Relaxed structures: amorphous SiO2/HfO2 with an oxide layer of 50% Ho and 50% Zr

Each slab has the added oxide between SiO2 below and HfO2 above. Learned potentials melted, quenched and relaxed it. DFT then relaxed only its middle, for up to 12 steps.

A slab (Hf24Ho4O110Si24Zr4), relaxed in r2SCAN:
166
Lattice="10.5 0 0 0 10.5 0 0 0 29" pbc="T T F"
O 1.002 2.716 5.212
O 2.278 7.878 5.234
O 2.104 0.169 5.275
O 9.487 4.816 5.329
O 1.642 5.239 5.341
O 3.65 2.209 5.477
O 10.461 9.365 5.537
Si 2.14 1.703 5.827
Si 0.465 4.179 5.754
Si 1.547 9.244 5.816
O 4.192 6.049 5.919
Si 2.596 6.413 5.939
O 9.032 7.354 5.92
O 7.857 9.764 5.883
O 6.905 5.936 5.977
O 5.622 3.816 6.076
O 6.033 1.217 6.249
Si 8.516 5.862 6.19
Si 9.152 8.893 6.348
Si 4.952 2.414 6.425
Si 5.515 5.344 6.592
Si 6.982 0.121 6.951
O 0.287 3.91 7.344
O 1.738 9.137 7.419
O 2.01 1.713 7.463
O 2.138 6.531 7.494
O 8.753 5.523 7.754
O 6.092 9.52 7.781
O 8.085 0.843 7.935
O 4.447 2.524 7.975
O 9.304 9.105 7.984
O 5.449 5.414 8.228
O 3.814 0.083 8.343
Si 2.284 7.912 8.316
Si 9.769 4.477 8.445
Si 3.244 1.565 8.505
O 3.886 8.082 8.565
Si 4.805 9.402 8.752
Si 8.856 10.3 8.977
O 9.232 3.306 9.429
O 0.143 5.416 9.48
O 9.994 0.765 9.615
O 1.387 7.776 9.625
Si 5.403 5.396 9.893
O 2.838 2.054 9.97
O 7.985 9.625 10.127
O 4.67 3.978 10.268
O 5.212 9.374 10.328
Si 0.492 6.668 10.388
Si 9.406 2.046 10.464
O 4.451 6.653 10.455
Si 3.631 3.023 11.01
O 6.599 5.562 10.959
O 9.746 7.447 11.08
O 8.043 1.651 11.208
Si 4.612 8.085 11.219
O 0.096 2.251 11.622
O 3.1 8.563 11.588
O 1.33 6.277 11.745
O 2.561 3.937 11.773
Ho 7.103 10.338 11.809
O 4.247 1.875 12.042
O 1.125 10.309 12.219
O 5.689 8.058 12.405
Si 2.321 5.299 12.613
Si 2.333 9.335 12.747
Si 0.663 1.302 12.774
Zr 5.748 5.911 12.904
Zr 10.006 7.887 12.946
O 3.735 5.976 13.007
O 5.774 3.967 13.195
O 8.837 9.555 13.205
Si 3.648 1.356 13.462
O 3.448 10.22 13.519
O 2.037 1.844 13.566
O 1.55 8.306 13.778
O 1.432 4.962 13.905
O 8.905 6.716 13.889
O 7.413 0.995 13.977
O 10.154 1.149 14.043
Si 8.792 0.238 14.397
Zr 6.484 2.823 14.572
O 4.535 1.75 14.698
O 8.164 3.928 14.85
O 6.267 6.346 14.869
Hf 8.131 5.698 15.502
Ho 1.598 1.637 15.933
Zr 1.512 4.911 15.863
Hf 2.194 8.39 15.876
O 8.864 10.238 15.895
O 1.147 10.042 15.966
O 2.841 6.461 16.087
O 2.896 3.471 16.194
O 0.225 3.319 16.282
O 5.876 3.554 16.276
O 10.133 6.046 16.3
O 3.904 8.937 16.539
Ho 5.069 6.648 16.937
O 7.194 5.746 17.345
Hf 4.416 2.947 17.421
O 3.223 1.127 17.482
O 1.178 8.134 17.69
Ho 10.067 9.907 17.675
O 5.816 1.305 17.812
O 6.058 8.502 17.805
O 0.592 1.401 17.939
Hf 4.768 10.115 17.983
O 1.342 4.935 18.091
Hf 10.246 3.294 18.243
O 4.544 4.872 18.189
Hf 10.327 6.527 18.255
O 8.363 2.736 18.423
O 9.014 7.969 18.411
O 9.238 5.042 19.035
O 8.411 10.363 19.037
O 3.549 6.956 19.115
Hf 7.216 4.866 19.175
Hf 2.114 1.311 19.343
Hf 7.184 1.411 19.323
O 3.321 3.012 19.298
Hf 7.325 8.533 19.332
Hf 2.854 5.035 19.419
O 3.417 10.028 19.432
Hf 2.231 8.383 19.483
O 6.514 6.634 19.847
O 0.899 10.062 19.819
O 6.02 10.13 19.842
O 0.807 2.964 19.911
O 6.209 3.21 19.855
O 1.002 6.712 19.928
O 2.135 1.388 21.504
O 7.381 1.384 21.492
O 2.138 4.886 21.511
O 7.385 4.891 21.495
O 2.135 8.381 21.504
O 7.383 8.383 21.499
O 4.855 1.377 21.693
O 10.11 1.387 21.694
O 4.86 4.88 21.701
O 10.111 4.883 21.698
O 4.858 8.377 21.699
O 10.109 8.385 21.692
Hf 0.728 3.135 21.993
Hf 5.971 3.129 21.976
Hf 0.729 6.634 21.989
Hf 5.977 6.63 21.987
Hf 0.726 10.134 21.984
Hf 5.972 10.129 21.982
Hf 3.39 1.376 23.089
Hf 8.638 1.384 23.078
Hf 3.393 4.877 23.094
Hf 8.638 4.883 23.081
Hf 3.39 8.375 23.09
Hf 8.641 8.384 23.081
O 7.346 3.136 23.444
O 2.099 3.128 23.468
O 4.542 3.123 23.512
O 9.786 3.132 23.514
O 2.098 6.636 23.466
O 4.542 6.625 23.517
O 7.348 6.635 23.46
O 9.788 6.636 23.508
O 2.099 10.133 23.456
O 4.542 10.126 23.514
O 7.346 10.14 23.45
O 9.788 10.134 23.507

A slab (Hf24Ho4O110Si24Zr4), relaxed in r2SCAN:
166
Lattice="10.5 0 0 0 10.5 0 0 0 29" pbc="T T F"
O 3.56 4.599 5.238
O 1.228 3.155 5.441
O 6.222 5.467 5.492
O 5.62 2.829 5.564
O 1.014 5.761 5.59
O 0.452 0.403 5.835
O 6.392 0.08 5.949
Si 5.069 4.354 5.884
Si 2.032 4.522 5.889
O 8.871 6.285 5.905
O 6.923 8.059 6.013
O 0.21 8.219 6.095
Si 7.275 6.494 6.247
Si 0.953 1.858 6.402
Si 10.4 6.647 6.392
Si 6.131 1.59 6.516
Si 7.186 9.444 6.828
Si 10.399 9.663 6.768
O 8.786 9.761 6.938
O 2.431 1.623 7.011
O 7.603 1.926 7.075
O 10.278 2.245 7.456
O 4.848 4.446 7.491
O 2.263 4.556 7.501
O 5.017 1.381 7.669
O 8.531 4.134 7.831
O 7.056 6.276 7.838
Si 8.781 2.547 7.963
O 0.083 6.417 8.002
Si 3.51 1.493 8.203
O 0.661 9.747 8.213
O 6.623 9.384 8.363
Si 3.548 4.322 8.46
Si 7.683 5.137 8.769
O 3.064 0.186 9.012
O 3.448 2.837 9.108
O 8.899 2.075 9.522
Si 1.588 10.17 9.475
O 3.597 5.394 9.636
Si 10.113 6.569 9.557
O 6.599 4.415 9.711
O 8.791 5.677 9.792
Si 5.95 9.256 9.828
O 4.556 8.422 9.919
O 9.63 8.054 10.005
O 0.785 0.888 10.171
O 5.579 0.218 10.441
Si 10.178 2.003 10.537
O 2.016 9.014 10.538
O 0.75 5.984 10.559
O 0.406 3.436 10.691
O 7.036 8.461 10.687
Si 3.455 8.474 11.125
O 5.578 2.626 11.222
Si 3.666 5.512 11.244
Si 8.535 8.233 11.245
Si 6.252 4.073 11.256
Si 0.927 4.707 11.541
Si 5.047 1.175 11.633
O 3.229 6.979 11.688
O 5.144 5.152 11.765
O 2.526 4.552 11.932
O 3.478 1.313 12.022
O 9.625 1.621 11.997
O 8.92 9.632 11.957
O 8.557 6.971 12.188
O 7.495 3.955 12.279
O 4.012 9.257 12.429
Si 9.581 0.235 12.881
O 5.894 0.79 13.011
O 0.265 4.882 13.013
O 0.586 10.277 13.35
Ho 8.647 5.391 13.525
Zr 2.354 0.965 13.649
Hf 7.225 2.363 13.862
O 6.729 8.556 13.907
O 8.7 0.809 14.11
Zr 5.145 9.662 14.082
O 1.37 2.567 14.267
O 5.711 3.571 14.324
O 9.447 8.136 14.57
O 8.594 3.481 14.688
Zr 1.635 4.829 14.753
O 2.673 9.657 14.804
O 1.487 6.76 14.869
O 3.768 1.379 15.046
Si 7.878 8.024 14.965
Hf 0.823 8.748 15.11
O 7.577 6.412 15.207
Ho 10.052 2.131 15.505
O 6.653 1.586 15.7
Hf 4.907 2.793 15.883
O 10.49 10.465 15.915
O 3.328 4.374 15.957
O 0.291 4.362 16.12
O 5.194 9.663 16.058
O 7.607 8.845 16.316
Ho 3.303 10.297 16.942
O 1.356 8.813 17.157
Zr 6.878 10.474 17.182
Ho 7.101 5.805 17.293
O 4.903 1.38 17.538
O 9.131 1.612 17.458
O 5.102 6.74 17.527
O 1.671 1.254 17.607
O 5.507 4.024 17.629
O 9.086 6.851 17.559
O 1.802 6.129 17.748
Hf 3.678 5.322 17.773
Hf 10.372 5.313 17.903
Hf 10.485 10.441 17.931
O 8.479 4.339 18.174
O 8.597 9.773 18.401
O 6.028 9.605 18.736
O 3.41 8.963 18.772
O 3.332 3.751 18.971
Hf 1.803 7.79 19.033
Hf 5.105 2.507 19.126
Hf 8.904 2.639 19.123
O 0.299 3.736 19.062
Hf 1.82 2.395 19.227
Hf 5.155 7.951 19.183
Hf 8.91 7.974 19.215
O 0.234 9.018 19.421
O 7.025 1.835 19.474
O 7.063 6.892 19.481
O 0.018 1.277 19.678
O 3.535 1.33 19.743
O 0.003 6.514 19.666
O 3.548 6.518 19.652
O 1.78 2.524 21.308
O 5.282 2.528 21.305
O 8.774 2.531 21.31
O 1.796 7.773 21.301
O 5.289 7.777 21.301
O 8.782 7.778 21.308
O 5.289 0.002 21.496
O 8.787 0.001 21.5
O 1.788 5.246 21.501
O 5.288 5.249 21.504
O 8.788 5.252 21.511
O 1.785 10.498 21.497
Hf 0.036 1.114 21.791
Hf 3.536 1.115 21.786
Hf 7.036 1.12 21.789
Hf 0.041 6.362 21.791
Hf 3.54 6.365 21.788
Hf 7.037 6.368 21.794
Hf 1.786 3.778 22.894
Hf 5.285 3.778 22.894
Hf 8.784 3.779 22.898
Hf 1.79 9.027 22.886
Hf 5.289 9.03 22.886
Hf 8.787 9.031 22.891
O 0.03 2.482 23.264
O 3.535 2.484 23.261
O 7.029 2.486 23.266
O 0.04 4.924 23.323
O 3.534 4.928 23.319
O 7.035 4.929 23.323
O 0.045 7.733 23.258
O 3.544 7.735 23.259
O 7.034 7.737 23.266
O 0.038 10.173 23.317
O 3.537 10.177 23.311
O 7.039 10.18 23.314

A slab (Hf24Ho4O110Si24Zr4), relaxed in r2SCAN:
166
Lattice="10.5 0 0 0 10.5 0 0 0 29" pbc="T T F"
O 8.038 7.598 5.093
O 9.515 9.741 5.115
O 1.297 8.131 5.178
O 1.598 0.231 5.343
O 1.614 5.299 5.295
O 8.597 4.931 5.478
O 2.584 2.646 5.592
O 6.602 9.758 5.572
Si 8.099 9.102 5.722
Si 0.568 9.525 5.676
Si 1.216 6.733 6.019
O 4.185 0.449 6.053
O 0.085 3.268 6.09
Si 1.607 3.85 6.1
Si 8.619 6.443 6.056
Si 2.69 1.112 6.175
O 10.165 6.702 6.458
Si 9.147 3.828 6.554
O 7.977 2.748 6.72
Si 5.559 10.349 6.711
O 8.351 9.051 7.334
O 0.426 9.484 7.302
O 7.773 6.522 7.429
O 2.138 6.81 7.354
O 6.371 1.012 7.458
O 2.039 4.202 7.619
O 2.243 1.185 7.745
O 9.152 0.88 7.92
Si 7.746 1.691 7.915
O 5.19 9.317 7.943
O 9.245 4.48 8.062
Si 9.56 9.828 8.09
Si 2.451 5.575 8.366
Si 8.066 5.465 8.61
O 4.051 5.562 8.612
O 6.657 4.666 8.689
O 4.315 0.694 9.263
Si 2.726 0.99 9.302
Si 5.246 4.845 9.44
O 7.445 2.027 9.498
Si 5.038 9.76 9.459
O 4.76 3.335 9.705
O 1.591 5.506 9.722
O 9.623 9.552 9.667
O 1.974 10.191 9.896
O 8.36 6.275 9.957
O 6.492 10.05 10.065
O 4.145 8.838 10.442
O 2.795 2.052 10.579
Si 6.94 1 10.657
O 1.736 7.773 10.791
O 5.565 5.527 10.851
Si 2.604 9.091 10.921
Si 4.305 2.562 11.024
Si 1.323 6.253 11.13
Si 9.237 9.793 11.224
Si 8.782 6.767 11.442
O 8.215 0.535 11.539
O 5.618 1.577 11.48
O 10.291 6.262 11.598
O 8.634 8.369 11.699
O 0.04 10.18 12.079
O 2.125 5.582 12.33
O 4.317 3.454 12.398
O 2.516 9.547 12.485
Zr 6.22 5.081 12.649
O 7.87 6.112 12.585
O 7.32 3.292 12.981
Si 1.085 9.745 13.233
O 4.919 6.407 13.412
Zr 3.304 4.993 13.782
O 0.51 8.421 13.984
Zr 5.476 2.163 14.111
O 9.711 2.282 14.133
O 4.388 0.629 14.237
O 1.221 0.453 14.341
Si 8.223 2.924 14.311
O 5.286 4.205 14.568
O 7.238 1.837 15.007
O 2.832 3.537 15.05
Si 10.391 1.131 15.064
O 8.363 4.266 15.212
O 9.31 10.407 15.183
Ho 5.325 7.176 15.418
Hf 9.602 8.508 15.378
O 3.508 5.975 15.614
O 7.94 7.301 15.566
Ho 3.787 0.291 16.227
O 4.925 2.22 16.358
Hf 4.202 4.16 16.388
O 4.976 9.041 16.351
O 0.409 1.723 16.479
Hf 8.124 5.57 16.617
O 5.966 5.512 16.717
O 0.147 8.728 16.943
O 9.99 5.824 17.223
O 2.208 0.256 18.196
O 2.201 3.861 18.189
O 7.392 0.211 18.348
O 4.717 0.381 18.295
O 7.52 4.167 18.309
Hf 0.983 2.038 18.351
Ho 6.075 2.044 18.402
O 4.773 3.942 18.414
O 4.62 7.135 18.421
O 7.382 7.083 18.367
Ho 5.861 9.025 18.408
O 1.73 7.269 18.65
Hf 0.78 5.407 18.671
Hf 0.842 9.219 18.705
Hf 5.868 5.624 18.854
O 10.235 3.454 19.028
O 10.287 0.608 19.12
O 9.695 8.781 19.745
Zr 8.499 0.14 19.927
Hf 3.492 0.347 19.958
Hf 3.409 3.768 20.017
Hf 8.578 3.947 19.994
O 9.748 5.743 19.995
Hf 3.317 7.306 19.988
Hf 8.451 7.294 20.051
O 4.444 9.05 20.119
O 4.619 2.083 20.187
O 2.027 2.054 20.301
O 7.63 2.102 20.298
O 1.957 5.403 20.448
O 4.477 5.539 20.368
O 7.204 5.533 20.506
O 7.237 8.991 20.462
O 1.973 9.138 20.453
O 3.155 0.292 22.116
O 8.406 0.292 22.12
O 3.153 3.792 22.118
O 8.405 3.792 22.122
O 3.155 7.292 22.114
O 8.407 7.291 22.12
O 0.627 0.292 22.308
O 5.877 0.292 22.312
O 0.625 3.793 22.312
O 5.875 3.79 22.311
O 0.626 7.293 22.311
O 5.879 7.291 22.311
Hf 1.741 2.043 22.599
Hf 6.993 2.042 22.604
Hf 1.741 5.543 22.598
Hf 6.992 5.54 22.602
Hf 1.742 9.042 22.597
Hf 6.993 9.041 22.602
Hf 4.405 0.29 23.701
Hf 9.658 0.29 23.703
Hf 4.404 3.789 23.702
Hf 9.655 3.791 23.706
Hf 4.406 7.291 23.699
Hf 9.656 7.292 23.704
O 0.303 2.04 24.125
O 3.11 2.044 24.074
O 5.552 2.041 24.129
O 8.362 2.044 24.079
O 0.303 5.542 24.127
O 3.109 5.546 24.073
O 5.55 5.54 24.124
O 8.36 5.543 24.078
O 0.304 9.042 24.124
O 3.111 9.045 24.071
O 5.552 9.04 24.124
O 8.361 9.044 24.077

A slab (Hf24Ho4O110Si24Zr4), relaxed in r2SCAN:
166
Lattice="10.5 0 0 0 10.5 0 0 0 29" pbc="T T F"
O 3.55 8.438 5.089
O 6.117 7.909 5.151
O 8.722 7.001 5.322
O 0.806 8.001 5.284
O 2.307 5.9 5.53
O 5.354 0.035 5.748
Si 2.321 7.546 5.711
O 6.654 5.325 5.792
Si 4.986 8.916 5.776
Si 7.18 6.887 5.881
O 6.625 2.439 6.153
Si 10.06 7.42 6.188
O 7.717 10.283 6.617
Si 6.469 0.862 6.673
O 0.992 3.598 6.724
Si 6.401 3.985 6.734
Si 1.484 5.181 6.779
O 0.138 6.085 6.949
O 9.618 8.591 7.239
O 4.889 4.062 7.304
O 2.421 7.739 7.326
O 7.299 7.582 7.367
O 4.834 8.659 7.382
Si 8.091 9.01 7.604
O 7.447 4.266 7.933
O 2.571 5.163 8.005
Si 1.266 2.675 8.059
O 0.709 1.144 8.172
Si 3.432 8.661 8.176
O 2.777 10.134 8.169
O 6.251 1.048 8.298
O 2.889 2.609 8.25
Si 3.678 4.028 8.37
Si 1.527 0.032 9.097
O 7.616 9.506 9.091
O 0.692 3.428 9.379
Si 7.873 4.453 9.549
Si 6.593 0.18 9.611
O 3.64 8.032 9.607
O 0.657 9.25 9.643
O 4.051 4.456 9.832
O 8.705 5.839 9.857
O 5.074 10.363 10.135
O 8.737 3.384 10.303
O 2.368 0.47 10.442
O 6.489 4.905 10.405
O 7.264 0.986 10.861
Si 0.277 3.342 10.959
Si 5.005 5.064 10.958
Si 3.824 0.143 11.114
Si 0.543 8.519 11.114
Si 3.471 7.799 11.174
Si 9.263 5.974 11.357
O 9.87 7.459 11.355
O 4.485 6.558 11.45
O 1.88 7.604 11.458
O 0.049 1.814 11.594
O 1.947 3.543 11.615
O 10.474 4.863 11.722
O 7.415 9.146 11.935
O 3.972 1.505 11.994
O 3.808 9.212 11.963
O 4.628 4.019 12.139
Si 3.359 3.007 12.243
O 0.287 9.712 12.163
Si 7.355 0.217 12.301
O 8.197 5.874 12.642
Si 10.332 0.664 12.705
O 8.749 0.601 13.191
O 6.157 0.422 13.369
O 6.886 3.542 13.65
Zr 1.322 5.061 13.624
Ho 6.941 8.136 13.661
O 0.478 3.266 13.826
Si 7.259 5.063 13.777
O 5.996 6.143 13.848
O 3.148 3.08 13.86
O 3.094 5.936 13.882
O 0.522 0.69 14.185
O 0.077 6.41 14.258
Ho 5.506 2.175 14.517
Zr 1.619 2.298 15.052
O 5.32 8.329 15.104
O 8.584 8.468 15.15
O 3.438 0.911 15.246
Zr 4.351 6.391 15.245
O 7.982 5.299 15.27
Ho 9.135 0.236 15.559
O 1.599 4.362 15.722
Hf 9.322 6.705 15.715
O 5.123 4.521 15.773
O 2.83 8.081 15.811
O 7.085 1.109 15.85
Hf 3.982 9.644 15.871
O 0.22 1.768 16.554
Hf 6.31 4.464 17.343
O 0.148 6.348 17.275
O 5.265 2.593 17.417
O 5.487 6.513 17.444
O 0.116 9.794 17.419
O 8.063 6.569 17.546
O 5.376 9.782 17.468
O 2.897 6.151 17.564
O 7.973 9.82 17.632
O 2.798 9.999 17.638
O 2.45 2.699 17.688
O 7.792 2.966 17.665
Zr 1.573 4.633 17.656
Ho 1.562 8.046 17.682
Hf 6.659 1.118 17.824
Hf 1.307 0.957 17.996
Hf 6.681 8.117 17.973
O 10.414 4.382 18.879
Hf 3.985 2.754 19.099
O 5.19 4.513 19.055
Hf 9.327 6.272 19.106
Hf 9.348 9.729 19.145
Hf 9.069 2.896 19.199
Hf 4.122 6.301 19.156
Hf 4.092 9.825 19.235
O 10.357 1.142 19.316
O 10.405 8.009 19.317
O 5.173 1.041 19.373
O 5.267 8.093 19.414
O 7.873 1.095 19.567
O 2.708 4.561 19.589
O 2.751 8.049 19.562
O 7.899 8.086 19.612
O 2.651 1.042 19.663
O 7.998 4.65 19.663
O 3.826 2.828 21.275
O 9.075 2.825 21.274
O 3.827 6.317 21.274
O 9.075 6.322 21.273
O 3.829 9.818 21.269
O 9.081 9.82 21.273
O 1.296 2.821 21.464
O 6.546 2.822 21.468
O 1.297 6.32 21.465
O 6.547 6.32 21.47
O 1.301 9.821 21.472
O 6.552 9.819 21.462
Hf 7.664 1.072 21.75
Hf 2.413 1.072 21.754
Hf 2.416 4.571 21.756
Hf 7.665 4.571 21.756
Hf 2.416 8.069 21.752
Hf 7.668 8.07 21.755
Hf 5.078 2.821 22.86
Hf 10.327 2.821 22.858
Hf 5.078 6.319 22.861
Hf 10.329 6.32 22.859
Hf 5.081 9.818 22.854
Hf 10.328 9.819 22.861
O 3.781 1.073 23.225
O 9.029 1.074 23.226
O 3.783 4.578 23.234
O 9.033 4.578 23.232
O 3.785 8.071 23.224
O 9.035 8.072 23.231
O 0.972 1.072 23.283
O 6.223 1.068 23.275
O 0.976 4.568 23.282
O 6.227 4.567 23.285
O 0.978 8.068 23.282
O 6.228 8.072 23.282

A slab (Hf24Ho4O110Si24Zr4), relaxed in r2SCAN:
166
Lattice="10.5 0 0 0 10.5 0 0 0 29" pbc="T T F"
O 10.174 3.996 5.117
O 0.719 6.55 5.185
O 10.313 9.225 5.278
O 7.575 3.194 5.419
O 9.475 1.37 5.508
O 2.319 4.42 5.496
O 6.128 1.006 5.595
Si 0.816 5 5.75
Si 9.132 2.937 5.826
O 4.923 3.544 5.77
Si 0.765 8.012 5.889
O 2.261 8.677 5.949
O 4.152 6.164 6.038
Si 6.217 2.586 6.096
Si 10.264 0.127 6.162
O 5.412 8.695 6.172
O 3.888 0.28 6.348
Si 3.755 4.588 6.269
O 1.303 0.606 6.378
Si 5.433 10.312 6.489
Si 2.505 10.096 6.751
Si 4.936 7.294 6.914
O 0.504 5.069 7.347
O 9.269 3.171 7.43
O 6.242 6.45 7.362
O 0.287 7.834 7.433
O 9.679 10.195 7.625
O 6.409 2.52 7.721
O 3.454 4.271 7.832
O 8.171 8.088 7.783
O 6.099 10.469 7.972
Si 9.75 4.507 8.215
O 4.032 7.667 8.219
Si 9.619 8.668 8.183
O 8.523 5.543 8.341
O 2.544 9.824 8.343
Si 7.463 6.754 8.354
Si 6.594 1.3 8.783
Si 3.369 4.632 9.409
O 7.947 1.003 9.583
O 6.464 7.298 9.634
O 10.186 4.178 9.746
Si 4.802 7.301 9.652
O 1.965 5.246 9.84
O 9.794 8.493 9.756
O 4.441 5.748 9.942
Si 2.884 9.696 9.914
O 5.547 1.553 9.951
O 3.545 3.182 10.079
O 4.009 8.578 10.432
O 3.31 0.552 10.732
Si 4.255 1.93 10.764
O 1.478 9.508 10.799
Si 0.819 4.66 10.851
Si 10.33 9.269 11.043
Si 8.048 0.672 11.21
O 9.612 0.156 11.3
O 0.305 5.982 11.668
O 7.007 9.974 11.671
O 1.396 3.618 11.901
O 7.829 1.932 12.126
O 4.559 2.234 12.287
O 10.214 8.378 12.368
Si 0.699 7.109 12.739
O 5.433 7.165 12.705
O 2.17 7.773 12.701
O 6.519 4.758 12.95
Hf 2.382 9.754 12.945
Zr 5.971 9 13.081
Ho 2.822 3.069 13.434
Ho 6.529 2.744 13.53
Si 5.476 5.769 13.552
O 4.006 5.021 13.735
O 1.674 1.17 13.762
O 4.11 9.614 13.846
O 0.38 6.597 14.253
O 7.195 8.749 14.518
O 1.313 9.531 14.551
O 4.661 2.159 14.818
O 9.61 0.354 15.103
Si 0.738 0.665 15.09
O 8.012 3.73 15.219
O 5.7 6.091 15.2
O 7.196 1.161 15.332
O 2.345 3.946 15.41
O 2.698 6.932 15.627
O 0.346 2.368 15.686
Si 1.061 6.805 15.694
Hf 3.868 5.17 15.851
Hf 8.821 2.181 16.131
Ho 2.829 9.152 16.126
Zr 7.899 9.763 16.078
Zr 5.52 1.858 16.523
O 1.445 0.358 16.606
O 0.743 8.118 16.579
O 5.162 3.928 16.678
Ho 7.047 4.96 16.689
O 0.363 5.699 16.718
Hf 1.135 3.812 16.974
O 6.031 10.035 17.01
O 7.23 2.714 17.535
O 8.633 8.534 17.509
O 8.888 0.546 17.644
O 2.836 5.085 17.693
O 4.259 1.416 17.959
O 9.803 2.851 18.021
O 8.52 5.99 18.06
Hf 10.238 7.299 18.211
O 3.442 9.192 18.157
Hf 0.426 0.902 18.387
O 1.746 2.612 18.415
O 5.593 5.899 18.715
O 0.241 9.297 18.891
Hf 5.39 9.748 18.93
Hf 8.108 2.278 19.32
O 1.58 7.052 19.25
Hf 3.634 5.836 19.376
O 6.751 8.358 19.437
Hf 8.492 9.522 19.404
O 6.966 0.507 19.474
Hf 3.293 2.068 19.558
O 1.852 0.522 19.744
Zr 7.401 6.169 19.69
Hf 2.247 8.953 19.749
O 7.788 4.145 19.863
O 9.527 0.822 20.069
O 3.986 3.986 20.085
O 9.2 7.552 20.052
O 4.034 7.735 20.135
O 4.338 0.427 20.216
O 2.934 2.351 21.73
O 8.185 2.353 21.735
O 2.925 5.837 21.733
O 8.175 5.837 21.735
O 2.932 9.341 21.732
O 8.184 9.341 21.733
O 0.208 2.343 21.925
O 5.459 2.346 21.928
O 0.202 5.839 21.93
O 5.451 5.845 21.934
O 0.209 9.338 21.922
O 5.455 9.342 21.929
Hf 4.344 0.596 22.217
Hf 9.595 0.59 22.215
Hf 4.338 4.094 22.22
Hf 9.585 4.09 22.221
Hf 4.338 7.592 22.221
Hf 9.59 7.588 22.218
Hf 1.676 2.342 23.313
Hf 6.927 2.345 23.318
Hf 1.671 5.838 23.317
Hf 6.922 5.843 23.321
Hf 1.675 9.338 23.313
Hf 6.925 9.342 23.315
O 0.527 0.588 23.74
O 2.966 0.594 23.681
O 5.778 0.594 23.743
O 8.218 0.595 23.682
O 0.521 4.089 23.747
O 2.962 4.091 23.691
O 5.771 4.094 23.749
O 8.212 4.094 23.696
O 0.523 7.591 23.745
O 2.963 7.59 23.688
O 8.215 7.59 23.686
O 5.773 7.597 23.75
